Relaxed structures: CuBi with Sb on 6 of 12 Bi sites

The cell and atoms relaxed within their starting symmetry. The learned potential PET-MAD chose the sites of any additives.

The crystal (Bi2Cu4Sb2), relaxed in r2SCAN:
{"group": "Pmma", "cell": {"a": 5.084, "b": 4.219, "c": 8.185}, "sites": [["Bi", "2f", 0.25, 0.5, 0.7454], ["Cu", "2a", 0, 0, 0], ["Cu", "2f", 0.25, 0.5, 0.076], ["Sb", "2e", 0.25, 0, 0.2881]]}
